Relaxed crystal structures

NiGa (Pm-3m), relaxed in PBE:
{"group": "Pm-3m", "cell": {"a": 2.918}, "sites": [["Ni", "1a", 0, 0, 0], ["Ga", "1b", 0.5, 0.5, 0.5]]}

Ni5Ga3 (Cmmm), relaxed in PBE:
{"group": "Cmmm", "cell": {"a": 7.553, "b": 6.773, "c": 3.744}, "sites": [["Ni", "2a", 0, 0, 0], ["Ni", "4e", 0.25, 0.25, 0], ["Ni", "4j", 0, 0.2752, 0.5], ["Ga", "2b", 0.5, 0, 0], ["Ga", "4h", 0.2182, 0, 0.5]]}

Ni2Ga3 (P-3m1), relaxed in PBE:
{"group": "P-3m1", "cell": {"a": 4.082, "c": 4.907}, "sites": [["Ni", "2d", "1/3", "2/3", 0.1411], ["Ga", "1a", 0, 0, 0], ["Ga", "2d", "1/3", "2/3", 0.6398]]}

Ni9Ga (P4/m), relaxed in PBE:
{"group": "P4/m", "cell": {"a": 5.601, "c": 3.547}, "sites": [["Ga", "1a", 0, 0, 0], ["Ni", "1d", 0.5, 0.5, 0.5], ["Ni", "4j", 0.2007, 0.401, 0], ["Ni", "4k", 0.3041, 0.1034, 0.5]]}

Ni9Ga (P4/m), no spin, relaxed in PBE:
{"group": "P4/m", "cell": {"a": 5.591, "c": 3.544}, "sites": [["Ga", "1a", 0, 0, 0], ["Ni", "1d", 0.5, 0.5, 0.5], ["Ni", "4j", 0.201, 0.4009, 0], ["Ni", "4k", 0.3036, 0.1017, 0.5]]}

Ni8Ga (I4/mmm), relaxed in PBE:
{"group": "I4/mmm", "cell": {"a": 7.513, "c": 3.552}, "sites": [["Ga", "2a", 0, 0, 0], ["Ni", "8h", 0.3316, 0.3316, 0], ["Ni", "8i", 0.3355, 0, 0]]}

Ni9Ga (Amm2), relaxed in PBE:
{"group": "Amm2", "cell": {"a": 4.103, "b": 12.544, "c": 4.331}, "sites": [["Ga", "2a", 0, 0, 0], ["Ni", "4d", 0, 0.2023, 0.0026], ["Ni", "4d", 0, 0.3989, -0.0003], ["Ni", "2b", 0.5, 0, 0.3428], ["Ni", "4e", 0.5, 0.2002, 0.3353], ["Ni", "4e", 0.5, 0.397, 0.3323]]}

Ni9Ga (P-1), relaxed in PBE:
{"group": "P-1", "cell": {"a": 4.334, "b": 5.012, "c": 5.608, "alpha": 77.1, "beta": 82.55, "gamma": 106.72}, "sites": [["Ga", "1a", 0, 0, 0], ["Ni", "1c", 0, 0.5, 0], ["Ni", "2i", 0.7993, 0.1005, 0.4028], ["Ni", "2i", 0.5991, 0.2019, 0.7984], ["Ni", "2i", 0.403, 0.3018, 0.2016], ["Ni", "2i", 0.2008, 0.403, 0.5951]]}

Ni7Ga (Fm-3m), relaxed in PBE:
{"group": "Fm-3m", "cell": {"a": 7.1}, "sites": [["Ga", "4a", 0, 0, 0], ["Ni", "4b", 0.5, 0.5, 0.5], ["Ni", "24d", 0, 0.25, 0.25]]}

Ni2Ga (P63/mmc), relaxed in PBE:
{"group": "P6_3/mmc", "cell": {"a": 4.05, "c": 5.036}, "sites": [["Ni", "2a", 0, 0, 0], ["Ni", "2d", "1/3", "2/3", 0.75], ["Ga", "2c", "1/3", "2/3", 0.25]]}

Ni2Ga (Pnma), no spin, relaxed in PBE:
{"group": "Pnma", "cell": {"a": 5.06, "b": 3.785, "c": 7.421}, "sites": [["Ni", "4c", 0.0685, 0.25, 0.732], ["Ni", "4c", 0.1564, 0.25, 0.0718], ["Ga", "4c", 0.6762, 0.25, 0.1002]]}

Ni3Ga7 (Im-3m), relaxed in PBE:
{"group": "Im-3m", "cell": {"a": 8.48}, "sites": [["Ni", "12e", 0.3504, 0, 0], ["Ga", "12d", 0.25, 0, 0.5], ["Ga", "16f", 0.1611, 0.1611, 0.1611]]}
